Relaxed structures: amorphous SiO2/HfO2 with an oxide layer of 75% Gd and 25% P

Each slab has the added oxide between SiO2 below and HfO2 above. Learned potentials melted, quenched and relaxed it. DFT then relaxed only its middle, for up to 12 steps.

A slab (Gd6Hf24O110P2Si24), relaxed in r2SCAN:
166
Lattice="10.5 0 0 0 10.5 0 0 0 29" pbc="T T F"
O 8.519 3.264 5.139
O 7.074 5.351 5.069
O 4.987 6.878 5.229
O 9.658 9.838 5.26
O 0.181 1.954 5.408
O 0.359 4.674 5.42
O 10.15 7.222 5.431
O 5.812 2.971 5.507
O 3.707 4.437 5.543
O 2.232 6.563 5.498
O 7.643 7.976 5.509
Si 7.146 3.866 5.737
Si 6.57 6.749 5.719
Si 9.993 3.36 5.831
Si 3.713 6.039 5.891
Si 9.18 8.419 5.936
Si 0.732 6.16 6
Si 0.029 0.477 6.059
O 3.584 1.677 6.152
Si 4.358 3.107 6.24
O 1.559 10.446 6.268
Si 2.772 0.63 7.11
O 6.54 6.491 7.307
O 9.819 3.483 7.442
O 7.267 3.893 7.362
O 9.779 0.637 7.504
O 3.912 6.239 7.495
O 0.684 6.24 7.63
O 9.44 8.628 7.555
O 3.672 9.899 7.712
O 4.418 3.445 7.811
O 2.139 1.494 8.338
Si 8.556 4.02 8.317
Si 5.299 6.483 8.319
O 8.817 5.601 8.64
Si 9.726 9.904 8.58
Si 10.357 6.104 9.019
O 5.187 7.956 9.038
Si 4.05 9.157 9.111
Si 4.404 3.844 9.368
O 5.325 5.244 9.438
O 0.646 10.096 9.378
O 8.279 3.082 9.567
O 8.522 9.972 9.602
Si 1.319 1.055 9.693
O 2.717 8.489 9.681
O 2.923 4.156 9.904
O 0.444 4.877 9.93
O 0.193 7.457 9.896
O 4.608 10.345 10.062
O 0.113 1.992 10.224
O 4.795 2.55 10.343
Si 9.143 2.41 10.743
Si 1.618 7.847 10.69
O 2.47 1.089 10.833
Si 1.809 4.884 10.808
Si 4.114 1.131 10.913
O 2.26 6.397 11.056
Si 8.222 10.16 11.213
O 8.218 1.292 11.412
O 8.036 5.758 11.424
O 6.804 9.487 11.47
O 9.315 3.591 11.859
Gd 6.55 7.452 11.917
O 1.541 8.697 12.044
O 9.379 9.602 12.137
O 1.64 4.212 12.266
P 8.219 4.585 12.338
O 4.431 0.972 12.491
O 6.918 3.869 12.61
O 4.442 7.465 12.719
Gd 3.056 9.39 13.432
Gd 5.225 2.795 13.544
O 8.848 5.041 13.671
O 7.715 7.674 13.665
Si 2.087 4.328 13.835
Gd 9.761 8.727 14.033
O 3.221 3.263 14.133
Si 4.176 6.66 14.121
O 2.726 5.823 14.172
O 5.423 5.761 14.596
O 0.717 4.23 14.769
O 0.049 6.721 14.756
O 1.403 9.251 14.846
Si 9.937 5.243 14.875
O 3.773 7.92 15.072
O 6.272 1.998 15.207
Gd 7.267 6.829 15.584
O 5.583 10.207 16.011
O 8.851 5.133 16.093
Gd 1.807 7.478 16.076
O 8.691 8.489 16.082
P 6.551 0.892 16.198
O 8.036 0.585 16.291
O 0.352 8.574 17.624
Hf 8.909 9.667 17.628
O 6.14 1.321 17.657
O 3.218 6.056 17.742
O 3.271 8.731 17.738
O 0.198 5.962 17.815
O 6.59 6.363 17.759
O 10.488 0.581 17.872
O 3.297 0.747 17.913
O 10.477 3.451 17.857
O 3.481 3.571 17.869
O 6.966 3.799 17.925
Hf 8.84 4.656 18.125
O 6.905 9.2 18.096
Hf 4.987 9.958 18.113
Hf 1.706 4.573 18.3
Hf 5.163 4.725 18.254
Hf 1.69 9.989 18.32
Hf 10.349 1.991 19.338
Hf 0.019 7.311 19.324
Hf 6.933 7.563 19.335
O 8.85 8.434 19.305
Hf 3.466 2.114 19.377
Hf 6.959 2.183 19.388
Hf 3.381 7.332 19.354
O 5.067 8.453 19.537
O 8.707 3.24 19.61
O 8.537 0.756 19.652
O 1.681 3.147 19.669
O 5.195 3.258 19.663
O 8.678 5.968 19.683
O 1.689 8.479 19.735
O 5.128 0.678 19.812
O 5.04 5.932 19.815
O 1.616 0.705 19.886
O 1.701 5.89 19.854
O 3.385 1.845 21.46
O 6.89 1.841 21.46
O 10.388 1.845 21.463
O 3.384 7.096 21.462
O 6.889 7.092 21.457
O 10.39 7.093 21.457
O 3.388 4.566 21.657
O 6.888 4.564 21.65
O 10.389 4.565 21.659
O 3.387 9.817 21.659
O 6.889 9.814 21.653
O 10.387 9.816 21.654
Hf 1.636 0.431 21.946
Hf 5.139 0.429 21.942
Hf 8.638 0.431 21.944
Hf 1.639 5.681 21.946
Hf 5.138 5.68 21.941
Hf 8.639 5.679 21.94
Hf 3.388 3.093 23.046
Hf 6.888 3.094 23.043
Hf 10.387 3.093 23.05
Hf 3.387 8.344 23.047
Hf 6.889 8.342 23.043
Hf 10.387 8.343 23.043
O 1.638 1.799 23.421
O 5.137 1.797 23.415
O 8.638 1.799 23.419
O 1.636 7.048 23.42
O 5.14 7.046 23.416
O 8.639 7.048 23.413
O 1.638 4.242 23.473
O 5.139 4.239 23.468
O 8.634 4.241 23.47
O 1.635 9.491 23.471
O 5.139 9.488 23.47
O 8.637 9.49 23.471

A slab (Gd6Hf24O110P2Si24), relaxed in r2SCAN:
166
Lattice="10.5 0 0 0 10.5 0 0 0 30" pbc="T T F"
O 1.726 0.815 5.488
O 8.563 4.352 5.542
O 8.873 7.211 5.621
O 9.904 9.843 5.609
O 4.494 1.259 5.687
O 7.326 1.817 5.812
O 9.898 2.016 5.846
O 2.766 3.223 5.869
O 5.592 3.574 6.093
Si 0.227 0.651 6.15
Si 2.967 1.622 6.18
Si 8.563 2.838 6.227
Si 8.208 5.837 6.198
O 6.58 5.995 6.15
Si 5.797 2.002 6.355
O 1.761 5.754 6.374
Si 9.53 8.482 6.437
Si 2.728 4.519 6.823
Si 5.654 4.928 6.959
O 0.451 7.987 6.991
O 4.114 5.325 7.084
Si 1.43 6.865 7.525
O 8.553 8.902 7.65
O 0.432 0.506 7.766
O 2.876 1.287 7.774
O 8.455 3.114 7.841
O 8.64 5.703 7.768
O 5.712 1.647 7.926
O 2.188 3.916 8.238
O 2.737 7.598 8.155
O 6.353 4.644 8.405
Si 7.969 4.474 8.615
Si 1.719 0.686 8.749
O 0.811 6.047 8.777
Si 8.082 9.222 9.148
O 6.681 10.021 9.068
Si 5.962 0.935 9.342
Si 1.793 4.922 9.446
O 2.169 9.786 9.425
Si 2.732 8.316 9.618
O 7.777 7.738 9.906
O 1.552 1.716 9.984
O 3.243 5.449 10.043
O 8.22 4.998 10.104
O 4.232 7.981 10.112
O 6.82 2.014 10.203
O 9.086 10.003 10.169
O 4.686 0.557 10.287
O 0.772 4.327 10.508
O 5.86 6.043 10.722
Si 7.477 6.359 10.716
Si 4.344 6.466 10.733
O 1.822 7.667 10.906
Si 1.512 1.596 11.62
Si 7.019 2.087 11.817
Si 9.313 10.395 11.783
Si 4.437 0.524 11.907
O 0.206 0.736 11.911
O 2.903 0.962 12.123
Si 0.675 4.353 12.114
O 8.143 0.999 12.202
O 3.691 6.642 12.25
O 7.295 3.579 12.267
O 7.919 6.219 12.261
P 2.193 7.073 12.324
O 5.595 1.599 12.539
O 1.464 2.995 12.476
O 1.407 5.764 12.566
O 9.722 4.362 12.708
O 9.353 9.215 12.819
O 4.707 9.809 12.898
Si 8.16 4.771 12.997
O 1.933 8.028 13.411
O 7.848 4.742 14.525
Hf 5.693 0.202 14.559
O 7.211 9.737 14.903
Gd 9.316 9.439 15.037
O 0.825 0.021 15.378
Gd 2.478 9.041 15.355
O 5.871 1.71 15.874
O 4.33 10.101 15.855
O 0.061 3.453 16.001
Gd 8.255 3.338 16.105
O 4.461 6.684 16.145
O 9.312 7.59 16.226
O 8.983 1.067 16.43
Hf 0.543 1.637 16.623
O 1.604 7.706 16.709
Gd 0.288 5.822 16.896
O 2.452 1.358 17.31
Hf 4.723 0.991 17.405
O 8.613 5.179 17.415
P 5.171 6.786 17.432
O 6.419 7.719 17.418
Hf 8.362 7.661 17.958
O 5.726 5.467 18.127
O 7.459 2.795 18.168
Hf 8.227 0.912 18.405
O 6.254 0.256 18.547
O 10.253 1.944 18.468
O 1.867 5.534 18.542
O 4.236 7.338 18.593
O 8.833 9.498 18.565
O 4.431 2.433 18.714
O 10.224 7.021 18.766
Gd 2.023 7.972 18.839
O 3.756 10.106 18.921
Hf 7.513 4.602 19.022
O 1.038 9.975 19.041
Hf 2.289 1.038 19.382
O 1.692 3.067 19.614
O 7.742 6.546 19.638
Si 2.109 4.631 19.844
O 9.128 4.389 20.213
O 8.919 1.087 20.342
Hf 10.223 2.689 20.42
O 3.626 4.692 20.438
Gd 5.336 6.471 20.363
Hf 5.197 10.275 20.416
Hf 10.1 9.786 20.535
Hf 4.797 2.918 20.595
Hf 9.702 6.565 20.653
O 6.286 4.434 20.783
O 3.649 1.22 20.902
O 5.906 8.488 20.942
O 0.919 1.098 21.029
O 6.207 1.401 21
O 0.999 5.018 20.996
O 0.974 8.123 20.954
O 8.92 8.31 21.023
O 5.027 3.003 22.645
O 10.277 3.003 22.639
O 5.025 6.505 22.646
O 10.275 6.504 22.641
O 5.024 10.004 22.646
O 10.275 10.002 22.64
O 2.306 3.004 22.839
O 7.554 3.004 22.843
O 2.304 6.503 22.84
O 7.552 6.507 22.844
O 2.303 10.004 22.84
O 7.552 10.005 22.843
Hf 1.192 1.254 23.123
Hf 6.441 1.255 23.131
Hf 1.193 4.752 23.124
Hf 6.442 4.754 23.13
Hf 1.191 8.253 23.124
Hf 6.439 8.255 23.133
Hf 3.778 3.002 24.23
Hf 9.03 3.003 24.227
Hf 3.775 6.502 24.23
Hf 9.028 6.504 24.227
Hf 3.775 10.003 24.23
Hf 9.028 10.003 24.227
O 5.072 1.253 24.603
O 10.323 1.254 24.595
O 5.072 4.753 24.6
O 10.324 4.752 24.595
O 5.071 8.254 24.605
O 10.323 8.254 24.598
O 2.63 1.254 24.653
O 7.883 1.255 24.656
O 2.631 4.753 24.654
O 7.884 4.756 24.655
O 2.63 8.254 24.652
O 7.883 8.256 24.656

A slab (Gd6Hf24O110P2Si24), relaxed in r2SCAN:
166
Lattice="10.5 0 0 0 10.5 0 0 0 29" pbc="T T F"
O 9.453 1.031 5.133
O 2.692 1.472 5.145
O 0.976 9.902 5.125
O 9.105 8.671 5.331
O 3.424 9.337 5.318
O 3.265 4.152 5.367
O 4.354 6.725 5.391
O 8.498 3.562 5.514
Si 9.963 10.041 5.644
Si 2.359 10.477 5.74
O 0.69 3.065 5.763
O 5.934 4.643 5.803
Si 9.647 2.476 5.928
Si 2.338 2.895 5.895
O 8.193 6.123 5.858
Si 4.397 5.188 6.006
Si 4.208 8.184 6.138
Si 7.524 4.675 6.242
O 5.645 8.907 6.416
Si 8.807 7.499 6.464
O 10.143 7.243 7.328
O 9.979 10.101 7.266
O 2.252 0.192 7.372
O 9.347 2.107 7.491
O 2.799 2.696 7.452
O 3.351 7.867 7.491
O 7.481 0.161 7.618
O 3.961 5.355 7.574
O 7.769 8.031 7.571
Si 6.704 9.219 7.601
O 7.533 4.379 7.829
Si 9.003 0.622 8.048
Si 2.952 1.328 8.316
Si 3.072 6.487 8.326
O 1.5 6.109 8.46
O 4.458 0.77 8.58
Si 0.292 7.122 8.809
O 5.914 9.137 9.037
Si 7.579 4.015 9.418
O 0.98 8.477 9.408
O 9.25 0.602 9.624
O 2.171 1.6 9.735
O 3.788 6.634 9.729
Si 4.814 10.136 9.656
O 6.421 2.896 9.83
O 8.944 3.243 9.911
O 9.795 6.497 9.899
O 3.436 9.455 10.047
O 7.511 5.352 10.324
Si 1.992 8.916 10.608
Si 9.152 1.837 10.674
O 5.588 0.435 10.893
Si 8.614 6.372 11.016
Si 1.574 1.302 11.237
Si 6.315 1.933 11.152
Si 3.719 6.822 11.332
O 7.993 7.779 11.406
O 1.399 10.206 11.351
O 0.019 1.86 11.534
O 7.843 1.458 11.584
O 2.301 7.658 11.567
O 4.921 7.795 11.76
O 3.76 5.406 12.022
Gd 6.49 8.937 12.308
O 2.354 2.033 12.425
O 5.708 2.691 12.409
O 9.194 5.707 12.398
Gd 3.76 3.59 13.078
O 8.723 3.33 13.479
Si 9.229 4.828 13.742
O 0.21 10.067 13.749
O 5.992 0.164 13.813
Gd 10.421 1.809 14.216
O 0.292 4.639 14.251
Gd 6.985 2.188 14.448
O 5.302 8.418 14.51
O 2.997 5.142 14.664
O 2.114 8.585 14.663
P 0.961 9.538 14.938
O 4.437 2.6 14.988
O 8.291 5.441 14.961
P 5.428 9.859 15
O 8.702 1.21 15.073
Si 1.554 4.777 15.314
O 4.048 10.341 15.454
O 1.542 0.437 15.584
Gd 3.549 7.233 15.605
O 1.583 3.225 15.948
Hf 3.267 1.59 16.097
O 0.095 9.016 16.087
Si 7.222 5.18 16.161
O 1.353 6.125 16.208
O 5.974 6.225 16.163
O 6.389 10.072 16.153
O 6.795 3.594 16.262
O 4.734 1.443 17.637
O 7.762 5.426 17.711
O 4.721 8.212 17.713
O 2.244 1.499 17.942
O 10.113 1.579 17.923
O 2.088 8.135 17.902
Gd 0.824 10.163 17.859
O 10.265 4.744 18.004
O 7.272 1.277 18.132
O 7.308 8.363 18.076
Hf 6.049 2.967 18.187
O 2.338 4.733 18.169
O 5.171 4.794 18.204
Hf 1.06 6.363 18.2
Hf 6.141 10.048 18.178
Hf 6.035 6.692 18.251
Hf 0.857 3.099 18.39
O 9.88 6.865 19.273
Hf 8.792 1.365 19.444
Hf 8.801 4.909 19.447
Hf 3.403 8.334 19.445
O 9.736 9.974 19.365
Hf 3.469 1.282 19.546
O 4.616 10.072 19.508
Hf 3.681 4.789 19.605
Hf 8.585 8.37 19.597
O 4.666 2.924 19.747
O 7.383 3.295 19.725
O 4.608 6.668 19.743
O 9.88 3.134 19.857
O 2.127 10.086 19.919
O 2.108 2.999 20.021
O 7.36 6.534 19.979
O 2.1 6.564 19.981
O 7.286 10.072 19.998
O 3.241 1.339 21.614
O 8.491 1.338 21.616
O 3.24 4.832 21.612
O 8.49 4.835 21.617
O 3.239 8.338 21.61
O 8.488 8.336 21.615
O 0.713 1.341 21.81
O 5.962 1.333 21.804
O 0.711 4.837 21.808
O 5.962 4.83 21.809
O 0.711 8.338 21.81
O 5.961 8.332 21.806
Hf 1.83 3.089 22.098
Hf 7.08 3.083 22.097
Hf 1.825 6.586 22.094
Hf 7.076 6.582 22.098
Hf 1.827 10.089 22.096
Hf 7.078 10.084 22.097
Hf 4.495 1.332 23.198
Hf 9.743 1.338 23.201
Hf 4.492 4.83 23.198
Hf 9.743 4.835 23.201
Hf 4.489 8.332 23.195
Hf 9.74 8.335 23.2
O 0.391 3.089 23.627
O 3.199 3.087 23.573
O 5.641 3.079 23.623
O 8.449 3.086 23.574
O 0.387 6.585 23.623
O 3.195 6.587 23.565
O 5.636 6.58 23.621
O 8.445 6.589 23.572
O 0.388 10.088 23.622
O 3.197 10.084 23.569
O 5.639 10.082 23.619
O 8.446 10.086 23.572

A slab (Gd6Hf24O110P2Si24), relaxed in r2SCAN:
166
Lattice="10.5 0 0 0 10.5 0 0 0 30" pbc="T T F"
O 9.097 1.572 5.417
O 8.231 4.339 5.505
O 7.171 6.848 5.507
O 8.261 9.441 5.563
O 0.413 10.182 5.806
Si 9.341 0.075 6.068
Si 8.939 3.014 6.209
O 5.529 4.785 6.177
Si 7.1 5.345 6.187
Si 7.196 8.347 6.195
O 5.653 8.899 6.213
O 3.192 10.084 6.158
O 5.599 0.946 6.391
O 2.897 3.779 6.63
O 10.487 3.394 6.72
Si 4.717 10.113 6.778
Si 1.708 10.411 6.79
O 1.726 1.472 7.229
O 7.702 2.66 7.233
Si 4.393 4.19 7.236
Si 1.526 3.075 7.294
Si 6.295 1.896 7.53
O 9.164 0.213 7.686
O 7.541 5.536 7.747
O 7.702 8.119 7.724
O 5.116 2.912 7.932
O 1.435 9.415 8.046
O 4.487 10.1 8.387
O 4.138 5.215 8.469
O 6.744 0.899 8.721
Si 7.386 6.855 8.691
O 1.603 3.578 8.827
Si 8.28 0.438 9.006
O 5.848 6.997 9.19
Si 4.987 5.739 9.724
Si 1.248 9.803 9.671
O 1.162 0.912 9.824
O 8.515 6.952 9.85
O 7.915 9.605 9.822
Si 4.087 10.337 9.944
O 8.962 1.503 10.015
O 3.557 1.361 10.076
Si 2.17 2.41 10.062
O 6.062 4.699 10.309
O 0.026 8.877 10.428
O 2.749 9.375 10.393
O 3.249 3.696 10.525
O 3.969 6.186 10.945
O 5.368 9.785 10.905
Si 9.183 7.921 10.982
Si 7.012 9.775 11.189
O 1.237 2.808 11.415
Si 8.41 1.873 11.499
O 7.925 3.403 11.499
Si 2.996 4.937 11.458
O 1.623 5.798 11.642
Si 6.535 4.179 11.775
O 7.34 0.706 11.891
O 7.913 8.58 11.905
O 9.816 6.836 12.038
O 5.546 2.967 12.244
O 9.582 1.871 12.619
Si 0.384 2.808 12.724
Si 0.425 5.927 12.761
Gd 2.667 8.071 12.835
O 6.501 5.309 12.891
O 3.436 4.452 12.955
O 3.505 1.704 13.055
O 0.015 4.369 13.227
Si 4.322 3.084 13.26
O 2.135 9.996 13.827
O 1.097 6.804 13.94
O 1.145 2.142 14.033
Si 2.449 1.056 14.09
O 3.785 7.138 14.345
Gd 5.433 5.643 14.733
O 4.724 3.461 14.787
O 3.043 1.236 15.576
O 7.55 5.161 15.7
O 8.509 2.013 15.886
Gd 10.265 3.355 15.851
O 7.912 10.052 16.012
O 1.621 4.602 16.065
Gd 2.141 6.773 16.098
Gd 3.235 3.302 16.528
O 8.197 7.423 16.532
O 0.504 8.623 16.556
P 7.818 0.942 16.677
P 8.22 5.909 16.813
O 0.75 1.755 16.925
O 4.493 5.352 16.889
Gd 2.098 10.196 16.86
O 9.712 5.494 16.99
O 3.523 8.369 17.046
O 6.416 1.337 17.078
Hf 9.217 8.988 17.227
O 8.764 0.54 17.979
O 7.518 5.682 18.16
O 3.772 0.175 18.425
Hf 4.862 8.782 18.427
O 4.153 3.185 18.526
O 1.495 6.56 18.503
O 9.468 3.392 18.577
Hf 5.388 5.031 18.679
O 1.498 3.44 18.783
O 1.086 10.401 18.824
Hf 0.172 1.73 18.916
O 6.578 3.309 18.859
O 6.29 10.163 18.921
Hf 5.395 1.563 19.022
Hf 0.218 5.057 18.96
O 5.791 7.095 18.957
O 8.771 8.513 19.137
O 3.843 5.27 19.998
O 3.761 8.576 20.024
Hf 7.62 6.876 20.111
Hf 2.884 3.369 20.239
Hf 8.074 3.419 20.151
O 9.162 5.383 20.182
Hf 2.491 6.939 20.23
Hf 7.88 10.316 20.166
Hf 2.567 10.376 20.208
O 9.142 1.522 20.302
O 3.929 1.605 20.486
O 6.67 1.538 20.637
O 1.413 1.685 20.64
O 6.641 5.122 20.637
O 1.366 5.144 20.705
O 1.41 8.597 20.749
O 6.888 8.62 20.823
O 2.588 3.369 22.314
O 7.839 3.363 22.319
O 2.588 6.867 22.318
O 7.838 6.868 22.318
O 2.586 10.366 22.313
O 7.838 10.373 22.319
O 0.061 3.369 22.51
O 5.311 3.367 22.512
O 0.059 6.868 22.512
O 5.311 6.867 22.513
O 0.059 10.367 22.508
O 5.31 10.369 22.508
Hf 1.175 1.618 22.794
Hf 6.428 1.618 22.805
Hf 1.176 5.119 22.8
Hf 6.425 5.117 22.802
Hf 1.175 8.618 22.798
Hf 6.425 8.619 22.8
Hf 3.838 3.365 23.901
Hf 9.091 3.366 23.903
Hf 3.84 6.866 23.902
Hf 9.09 6.867 23.902
Hf 3.839 10.366 23.898
Hf 9.091 10.367 23.903
O 2.545 1.618 24.268
O 4.986 1.615 24.327
O 7.796 1.621 24.282
O 10.239 1.616 24.323
O 2.545 5.118 24.275
O 4.986 5.116 24.326
O 7.796 5.119 24.275
O 10.237 5.117 24.326
O 2.545 8.622 24.273
O 4.986 8.617 24.324
O 7.795 8.621 24.273
O 10.237 8.618 24.326

A slab (Gd6Hf24O110P2Si24), relaxed in r2SCAN:
166
Lattice="10.5 0 0 0 10.5 0 0 0 30" pbc="T T F"
O 8.393 4.509 5.326
O 8.244 7.063 5.316
O 7.973 9.884 5.401
O 0.347 5.81 5.537
O 7.394 2.097 5.668
O 5.726 4.216 5.801
O 3.001 4.612 5.83
Si 9.213 5.822 5.853
O 9.852 1.128 6.005
Si 7.237 3.66 6.105
Si 8.248 0.815 6.177
O 0.649 3.451 6.248
Si 8.273 8.459 6.158
Si 1.443 4.853 6.341
O 4.195 2.248 6.438
Si 4.308 3.884 6.525
O 9.821 8.393 6.594
Si 0.405 1.994 6.885
O 1.873 1.411 7.135
O 1.326 9.439 7.404
Si 3.43 1.327 7.525
O 9.158 5.789 7.479
O 7.431 8.527 7.573
O 3.8 10.243 7.63
O 7.784 0.582 7.731
O 7.485 3.846 7.718
O 1.698 5.361 7.871
Si 0.031 8.687 7.997
O 4.382 4.26 8.129
O 3.086 7.684 8.192
O 10.147 2.132 8.28
Si 2.68 9.255 8.252
Si 8.338 4.94 8.576
Si 7.905 9.722 8.612
Si 1.965 6.646 8.81
O 0.535 7.417 8.867
O 9.495 9.501 8.941
O 3.798 1.893 8.997
Si 4.808 3.131 9.303
O 6.182 2.255 9.587
O 9.308 4.157 9.613
O 7.441 5.924 9.606
O 6.707 9.753 9.62
Si 9.792 2.618 9.762
O 2.371 9.782 9.778
O 2.308 6.194 10.313
O 8.614 1.72 10.42
O 0.573 2.463 10.716
O 4.671 3.981 10.652
Si 7.073 1.812 10.896
Si 7.276 6.547 11.141
Si 6.114 9.559 11.096
Si 3.04 10.369 11.124
O 4.521 9.747 11.206
O 2.985 1.503 11.298
O 6.504 8.007 11.402
O 6.738 0.436 11.735
Si 1.816 2.582 11.726
O 2.283 4.08 11.869
Si 2.251 5.743 11.902
O 8.643 6.646 11.927
O 6.82 3.007 11.959
Si 5.572 4.043 11.994
O 6.264 5.548 12.017
O 2.163 9.931 12.441
O 0.871 6.071 12.667
O 3.507 6.381 12.679
O 1.395 1.957 13.204
O 4.69 3.917 13.306
Si 1.975 0.504 13.645
Gd 9.652 6.488 13.746
Gd 5.15 6.2 14.034
O 5.927 9.746 14.273
O 3.372 0.705 14.454
O 0.83 10.36 14.636
O 7.235 7.585 14.651
O 8.716 4.696 14.767
O 8.357 9.813 14.991
P 7.054 9.036 15.087
O 1.14 7.616 15.229
Gd 3.986 3.07 15.275
O 6.248 4.221 15.281
O 4.358 7.942 15.39
O 3.603 5.32 15.571
Si 1.08 9.164 15.724
Hf 4.55 10.125 15.727
P 7.684 4.25 15.793
Hf 2.895 6.99 16.162
Gd 9.336 0.794 16.308
O 5.154 1.44 16.293
O 8.051 2.835 16.39
O 6.448 9.228 16.54
O 2.556 9.422 16.471
O 2.232 2.708 16.655
O 10.471 9.398 16.835
O 7.681 5.277 16.949
O 8.046 0.368 18.08
Gd 6.468 2.114 18.064
O 0.085 1.13 18.187
O 2.768 6.96 18.161
Hf 1.568 2.591 18.436
O 5.577 4.185 18.453
Hf 6.662 5.95 18.536
O 7.924 7.585 18.47
O 5.375 0.199 18.602
O 0.282 4.28 18.56
O 5.415 7.64 18.629
Gd 1.462 9.513 18.634
Hf 6.834 9.249 18.811
O 0.297 7.532 19.059
O 2.753 1.148 19.193
O 2.729 4.115 19.334
Hf 1.446 5.866 19.276
O 8.19 2.442 19.69
O 8.181 5.388 19.656
Hf 9.328 0.766 19.798
Hf 9.494 3.902 20.138
Hf 9.078 7.274 20.119
O 3.081 9.238 20.122
Hf 4.27 0.405 20.218
Hf 4.486 4.109 20.155
O 8.374 9.412 20.185
Hf 4.19 7.625 20.27
O 0.373 10.047 20.404
O 0.332 2.339 20.504
O 5.259 2.285 20.457
O 5.429 5.875 20.501
O 0.003 5.64 20.768
O 5.605 9.267 20.76
O 2.526 6.437 20.886
O 7.729 6.847 21.703
O 10.046 7.79 21.925
O 9.468 3.662 22.14
O 4.356 4.129 22.211
O 6.987 0.747 22.32
O 9.694 0.852 22.349
O 6.884 4.194 22.33
O 4.423 7.599 22.335
Hf 0.281 9.659 22.285
O 4.373 0.749 22.371
Hf 0.932 6.218 22.537
O 1.602 4.222 22.554
Hf 5.863 2.475 22.707
Hf 5.969 6.009 22.737
Hf 0.531 2.42 22.814
O 1.673 0.563 22.878
Hf 5.77 9.688 23.05
O 1.695 8.166 23.084
Hf 8.544 7.43 23.408
O 6.569 7.957 23.539
Hf 8.456 4.122 23.732
O 9.848 5.855 23.744
O 9.284 9.33 23.847
Hf 8.323 0.809 23.885
Hf 3.149 4.224 23.856
Hf 3.249 0.945 24.018
Hf 3.389 7.571 23.994
O 4.496 2.546 24.247
O 7.217 2.561 24.215
O 7.418 5.796 24.234
O 4.574 5.837 24.256
O 2.12 5.98 24.298
O 9.692 2.479 24.366
O 2.018 2.554 24.419
O 3.95 9.526 24.442
O 6.707 10.366 24.625
